Relaxed structures from a DFT study of Ti(N(CH3)2)Cl adsorbed on Si-terminated C49-TiSi2(021) (axes a < c < b)

They can include metastable forms and reference structures, such as a clean host or a free molecule. Learned potentials proposed many of the starting structures, and made any amorphous part.

A slab (C2ClH6NSi60Ti31), relaxed in rev-vdW-DF2 with the first 50 atoms held:
101
Lattice="11.7086 0 0 -1.6479 11.592 0 0 0 25" pbc="T T F"
Si 1.822 2.099 6
Si 10.859 4.418 6
Si 8.188 6.736 6
Si 5.517 9.055 6
Si 2.845 11.373 6
Si 8.806 2.053 6.371
Si 6.135 4.371 6.371
Si 3.464 6.689 6.371
Si 0.793 9.008 6.371
Si 9.83 11.326 6.371
Ti 7.108 0.096 7.026
Ti 4.437 2.414 7.026
Ti 1.766 4.732 7.026
Ti -0.906 7.051 7.026
Ti 8.132 9.369 7.026
Ti 11.299 2.226 7.299
Ti 8.627 4.544 7.299
Ti 5.956 6.863 7.299
Ti 3.285 9.181 7.299
Ti 0.614 11.499 7.299
Si 9.6 0.269 7.954
Si 6.929 2.587 7.954
Si 4.258 4.906 7.954
Si 1.586 7.224 7.954
Si -1.085 9.543 7.954
Si 4.876 0.222 8.325
Si 2.205 2.541 8.325
Si -0.466 4.859 8.325
Si 8.571 7.177 8.325
Si 5.9 9.496 8.325
Si 0.732 0.844 9.162
Si 9.77 3.162 9.162
Si 7.098 5.481 9.162
Si 4.427 7.799 9.162
Si 1.756 10.117 9.162
Si 7.717 0.797 9.533
Si 5.045 3.115 9.533
Si 2.374 5.434 9.533
Si -0.297 7.752 9.533
Si 8.74 10.07 9.533
Ti 3.347 1.158 10.188
Ti 0.676 3.477 10.188
Ti 9.713 5.795 10.188
Ti 7.042 8.114 10.188
Ti 4.371 10.432 10.188
Ti 10.209 0.97 10.46
Ti 7.538 3.289 10.46
Ti 4.866 5.607 10.46
Ti 2.195 7.926 10.46
Ti -0.476 10.244 10.46
Si 5.829 1.328 11.144
Si 3.168 3.661 11.13
Si 0.5 5.974 11.132
Si 9.545 8.286 11.127
Si 6.865 10.606 11.116
Si 1.138 1.329 11.511
Si 10.189 3.646 11.529
Si 7.52 5.955 11.514
Si 4.831 8.258 11.498
Si 2.146 10.572 11.491
Si 8.719 1.951 12.316
Si 6.043 4.278 12.315
Si 3.369 6.579 12.33
Si 0.697 8.894 12.325
Si 9.748 11.219 12.312
Si 3.914 1.873 12.832
Si 1.245 4.149 12.8
Si 10.294 6.457 12.807
Si 7.65 8.773 12.783
Si 5 11.116 12.78
Ti 5.921 6.82 13.338
Ti 3.263 9.137 13.337
Ti 0.555 11.456 13.326
Ti 11.236 2.162 13.373
Ti 8.581 4.482 13.37
Ti 6.452 2.092 13.538
Ti 7.536 11.301 13.525
Ti 3.788 4.377 13.602
Ti 1.124 6.693 13.607
Ti 10.158 9.005 13.597
Si 4.649 0.05 14.332
Si 2.091 2.464 14.362
Si -0.535 4.779 14.376
Si 8.494 7.084 14.359
Si 5.824 9.28 14.363
Si 6.221 4.479 14.63
Si 0.878 9.123 14.637
Si 9.912 11.412 14.638
Si 8.821 2.074 14.67
Si 3.562 6.794 14.65
Ti 5.423 11.549 15.451
N 5.031 0.09 16.139
H 5.008 2.217 16.25
H 3.317 9.583 16.508
C 4.723 1.347 16.858
C 3.024 10.527 16.989
H 3.64 1.407 17.064
H 1.934 10.507 17.169
Cl 8.031 0.189 17.47
H 5.281 1.375 17.806
H 3.548 10.612 17.953

A slab (C2ClH6NSi60Ti31, net moment 0.5 μB), relaxed in rev-vdW-DF2 with the first 50 atoms held:
101
Lattice="11.7086 0 0 -1.6479 11.592 0 0 0 25" pbc="T T F"
Si 1.822 2.099 6
Si 10.859 4.418 6
Si 8.188 6.736 6
Si 5.517 9.055 6
Si 2.845 11.373 6
Si 8.806 2.053 6.371
Si 6.135 4.371 6.371
Si 3.464 6.689 6.371
Si 0.793 9.008 6.371
Si 9.83 11.326 6.371
Ti 7.108 0.096 7.026
Ti 4.437 2.414 7.026
Ti 1.766 4.732 7.026
Ti -0.906 7.051 7.026
Ti 8.132 9.369 7.026
Ti 11.299 2.226 7.299
Ti 8.627 4.544 7.299
Ti 5.956 6.863 7.299
Ti 3.285 9.181 7.299
Ti 0.614 11.499 7.299
Si 9.6 0.269 7.954
Si 6.929 2.587 7.954
Si 4.258 4.906 7.954
Si 1.586 7.224 7.954
Si -1.085 9.543 7.954
Si 4.876 0.222 8.325
Si 2.205 2.541 8.325
Si -0.466 4.859 8.325
Si 8.571 7.177 8.325
Si 5.9 9.496 8.325
Si 0.732 0.844 9.162
Si 9.77 3.162 9.162
Si 7.098 5.481 9.162
Si 4.427 7.799 9.162
Si 1.756 10.117 9.162
Si 7.717 0.797 9.533
Si 5.045 3.115 9.533
Si 2.374 5.434 9.533
Si -0.297 7.752 9.533
Si 8.74 10.07 9.533
Ti 3.347 1.158 10.188
Ti 0.676 3.477 10.188
Ti 9.713 5.795 10.188
Ti 7.042 8.114 10.188
Ti 4.371 10.432 10.188
Ti 10.209 0.97 10.46
Ti 7.538 3.289 10.46
Ti 4.866 5.607 10.46
Ti 2.195 7.926 10.46
Ti -0.476 10.244 10.46
Si 5.847 1.334 11.116
Si 3.169 3.658 11.116
Si 0.494 5.979 11.13
Si 9.534 8.287 11.138
Si 6.874 10.604 11.13
Si 1.137 1.308 11.508
Si 10.176 3.645 11.524
Si 7.503 5.947 11.535
Si 4.848 8.269 11.524
Si 2.158 10.583 11.508
Si 8.724 1.938 12.31
Si 6.035 4.256 12.323
Si 3.362 6.591 12.31
Si 0.694 8.902 12.334
Si 9.739 11.214 12.334
Si 3.94 1.841 12.784
Si 1.243 4.162 12.799
Si 10.274 6.45 12.812
Si 7.611 8.761 12.812
Si 4.969 11.091 12.799
Ti 11.258 2.174 13.345
Ti 3.239 9.133 13.345
Ti 8.545 4.475 13.385
Ti 5.899 6.772 13.384
Ti 0.577 11.457 13.363
Ti 6.499 2.038 13.526
Ti 3.773 4.403 13.526
Ti 1.111 6.685 13.605
Ti 10.147 8.993 13.615
Ti 7.485 11.315 13.605
Si 4.808 0.062 14.345
Si 2.056 2.451 14.345
Si -0.559 4.757 14.362
Si 8.484 7.077 14.381
Si 5.812 9.389 14.362
Si 8.896 2.13 14.627
Si 3.528 6.789 14.626
Si 0.868 9.104 14.653
Si 9.915 11.414 14.653
Si 6.058 4.283 14.822
Ti 4.37 2.337 15.529
N 5.661 3.827 16.581
H 7.227 2.415 16.827
H 4.038 5.174 16.824
C 6.716 3.2 17.401
C 4.888 4.782 17.399
Cl 3.658 1.517 17.522
H 7.463 3.95 17.716
H 5.522 5.63 17.713
H 6.261 2.742 18.292
H 4.499 4.267 18.291

A slab (C2ClH6NSi60Ti31), relaxed in rev-vdW-DF2 with the first 50 atoms held:
101
Lattice="11.7086 0 0 -1.6479 11.592 0 0 0 25" pbc="T T F"
Si 1.822 2.099 6
Si 10.859 4.418 6
Si 8.188 6.736 6
Si 5.517 9.055 6
Si 2.845 11.373 6
Si 8.806 2.053 6.371
Si 6.135 4.371 6.371
Si 3.464 6.689 6.371
Si 0.793 9.008 6.371
Si 9.83 11.326 6.371
Ti 7.108 0.096 7.026
Ti 4.437 2.414 7.026
Ti 1.766 4.732 7.026
Ti -0.906 7.051 7.026
Ti 8.132 9.369 7.026
Ti 11.299 2.226 7.299
Ti 8.627 4.544 7.299
Ti 5.956 6.863 7.299
Ti 3.285 9.181 7.299
Ti 0.614 11.499 7.299
Si 9.6 0.269 7.954
Si 6.929 2.587 7.954
Si 4.258 4.906 7.954
Si 1.586 7.224 7.954
Si -1.085 9.543 7.954
Si 4.876 0.222 8.325
Si 2.205 2.541 8.325
Si -0.466 4.859 8.325
Si 8.571 7.177 8.325
Si 5.9 9.496 8.325
Si 0.732 0.844 9.162
Si 9.77 3.162 9.162
Si 7.098 5.481 9.162
Si 4.427 7.799 9.162
Si 1.756 10.117 9.162
Si 7.717 0.797 9.533
Si 5.045 3.115 9.533
Si 2.374 5.434 9.533
Si -0.297 7.752 9.533
Si 8.74 10.07 9.533
Ti 3.347 1.158 10.188
Ti 0.676 3.477 10.188
Ti 9.713 5.795 10.188
Ti 7.042 8.114 10.188
Ti 4.371 10.432 10.188
Ti 10.209 0.97 10.46
Ti 7.538 3.289 10.46
Ti 4.866 5.607 10.46
Ti 2.195 7.926 10.46
Ti -0.476 10.244 10.46
Si 5.84 1.342 11.143
Si 3.183 3.644 11.148
Si 0.506 5.975 11.134
Si 9.534 8.3 11.142
Si 6.865 10.604 11.151
Si 1.145 1.333 11.511
Si 10.19 3.645 11.511
Si 7.516 5.942 11.503
Si 4.842 8.224 11.471
Si 2.131 10.615 11.478
Si 8.713 1.955 12.315
Si 6.038 4.242 12.319
Si 9.736 11.221 12.314
Si 3.379 6.583 12.379
Si 0.693 8.906 12.35
Si 1.267 4.152 12.802
Si 10.306 6.465 12.798
Si 4.95 11.126 12.806
Si 3.929 1.796 12.867
Si 7.64 8.776 12.876
Ti 3.216 9.137 13.178
Ti 11.258 2.187 13.336
Ti 8.588 4.496 13.334
Ti 5.934 6.777 13.31
Ti 0.545 11.463 13.323
Ti 6.462 2.035 13.619
Ti 3.791 4.378 13.611
Ti 1.128 6.692 13.603
Ti 10.162 9.005 13.619
Ti 7.497 11.348 13.567
Si 5.641 9.273 14.272
Si 2.122 2.467 14.369
Si -0.528 4.781 14.356
Si 8.528 7.051 14.362
Si 3.138 11.588 14.402
Si 8.897 2.162 14.625
Si 6.219 4.463 14.635
Si 9.901 11.433 14.628
Si 0.915 9.151 14.682
Si 3.576 6.807 14.763
Ti 3.315 9.099 15.878
N 5.457 9.443 16.127
H 5.364 11.572 16.195
H 5.897 7.38 16.485
C 5.8 10.742 16.76
H 6.897 10.867 16.806
C 6.097 8.364 16.928
H 7.19 8.52 16.966
H 5.399 10.759 17.787
H 5.691 8.387 17.952
Cl 2.566 9.097 17.994
